Relaxed structures: Cmce Bi2TeO6(010) on I41/a SrWO4(001)

1 cell of Bi2TeO6(010) on 1 of SrWO4(001), with [100] along [100]; the film is strained by +0.8% and +0.6% in the plane and −0.3% along its normal. The learned potential PET-MAD placed the film on the substrate, for up to three pairs of terminations. DFT then relaxed up to 6 Å on each side of the interface, with the rest of the substrate held and the rest of the film rigid, and the same atoms of each slab alone.

The interface (12 Bi, 64 O, 7 Sr, 6 Te and 7 W atoms), relaxed in r2SCAN+rVV10:
96
Lattice="5.4062 0 0 0 5.4062 0 0 0 60.48" pbc="T T F"
O 4.549 1.18 7.48
O 0.85 4.234 7.478
Sr 2.697 2.704 8.43
W 5.401 0.002 8.479
O 1.288 0.875 9.398
O 4.111 4.533 9.396
O 4.134 1.89 10.385
O 1.267 3.517 10.386
W 5.404 2.703 11.347
Sr 2.701 0 11.359
O 0.777 1.449 12.346
O 4.627 3.958 12.347
O 3.48 1.431 13.346
O 1.926 3.975 13.346
Sr 0 0 14.335
W 2.703 2.703 14.335
O 1.431 1.926 15.323
O 3.975 3.48 15.323
O 3.975 0.777 16.307
O 1.431 4.629 16.307
W 2.703 0 17.295
Sr 0 2.703 17.295
O 1.926 1.272 18.284
O 3.48 4.134 18.284
O 4.629 1.272 19.267
O 0.777 4.134 19.267
W 0 0 20.256
Sr 2.703 2.703 20.256
O 1.272 0.777 21.244
O 4.134 4.629 21.244
O 4.137 1.921 22.239
O 1.26 3.479 22.226
W 0.006 2.69 23.225
Sr 2.711 5.404 23.215
O 0.753 1.401 24.212
O 4.598 3.915 24.234
O 1.9 3.938 25.068
O 3.395 1.324 25.298
W 2.603 2.691 26.135
Sr 0.014 5.323 26.218
O 1.224 2.179 27.13
O 3.789 3.497 27.197
O 4.281 0.616 28.297
O 1.52 5.201 28.31
Bi 3.229 4.54 29.325
Bi 0.546 1.319 29.38
O 2.813 1.059 30.57
O 0.075 4.837 30.582
O 4.462 2.719 31.937
O 1.751 3.171 31.865
Te 2.892 1.593 32.372
Te 0.204 4.305 32.376
O 1.332 0.462 32.803
O 4.048 0.04 32.858
O 2.854 2.011 34.193
O 0.306 3.891 34.192
Bi 0.198 1.668 35.213
Bi 2.905 4.233 35.211
O 4.253 0.246 36.516
O 1.557 0.253 36.498
O 1.546 2.953 36.484
O 4.258 2.958 36.469
Bi 2.906 1.53 37.77
Bi 0.206 4.376 37.767
O 0.242 1.176 38.789
O 2.791 4.715 38.788
O 4.372 3.078 40.108
O 1.675 2.812 40.218
Te 0.189 1.597 40.6
Te 2.899 4.298 40.6
O 4.11 0.387 40.986
O 1.417 0.111 41.077
O 0.151 2.011 42.416
O 3.01 3.891 42.415
Bi 2.901 1.668 43.436
Bi 0.202 4.233 43.434
O 1.55 0.246 44.739
O 4.26 0.253 44.721
O 1.555 2.958 44.692
O 4.249 2.953 44.707
Bi 0.203 1.53 45.993
Bi 2.909 4.376 45.991
O 2.945 1.176 47.013
O 0.088 4.715 47.011
O 1.754 3.154 48.337
O 4.471 2.731 48.388
Te 2.911 1.601 48.841
Te 0.192 4.295 48.838
O 1.343 0.472 49.308
O 4.046 0.019 49.373
O 2.998 2.17 50.646
O 0.332 3.732 50.643
Bi 5.335 1.929 51.91
Bi 2.624 3.981 51.914
O 1.562 2.584 52.968
O 4.265 3.318 52.96

The strained slab of Cmce Bi2TeO6(010) alone (12 Bi, 36 O and 6 Te atoms), relaxed in r2SCAN+rVV10:
54
Lattice="5.4062 0 0 0 5.4062 0 0 0 38.4" pbc="T T F"
O 4.273 0.565 6.855
O 1.565 5.306 6.866
Bi 0.479 1.263 7.911
Bi 3.189 4.602 7.899
O 2.822 1.023 9.176
O 0.076 4.849 9.176
O 4.464 2.718 10.527
O 1.759 3.162 10.455
Te 2.9 1.583 10.972
Te 0.212 4.299 10.974
O 1.347 0.449 11.414
O 4.065 0.037 11.469
O 2.867 2.002 12.793
O 0.32 3.882 12.793
Bi 0.211 1.659 13.814
Bi 2.918 4.224 13.812
O 1.57 0.245 15.098
O 4.266 0.237 15.117
O 1.559 2.945 15.085
O 4.272 2.949 15.069
Bi 2.919 1.521 16.37
Bi 0.22 4.367 16.368
O 0.255 1.167 17.39
O 2.804 4.706 17.389
O 4.385 3.069 18.709
O 1.688 2.803 18.819
Te 0.203 1.589 19.2
Te 2.913 4.289 19.201
O 4.123 0.378 19.586
O 1.43 0.102 19.678
O 0.164 2.002 21.016
O 3.023 3.882 21.016
Bi 2.914 1.659 22.037
Bi 0.215 4.224 22.035
O 1.563 0.237 23.34
O 4.273 0.245 23.322
O 1.569 2.949 23.292
O 4.262 2.945 23.308
Bi 0.216 1.521 24.593
Bi 2.923 4.367 24.591
O 2.958 1.167 25.613
O 0.101 4.706 25.612
O 1.767 3.145 26.937
O 4.485 2.722 26.988
Te 2.924 1.592 27.441
Te 0.205 4.286 27.439
O 1.357 0.463 27.908
O 4.059 0.01 27.974
O 3.011 2.161 29.247
O 0.345 3.724 29.244
Bi 5.348 1.92 30.51
Bi 2.638 3.972 30.514
O 1.576 2.575 31.569
O 4.278 3.309 31.561
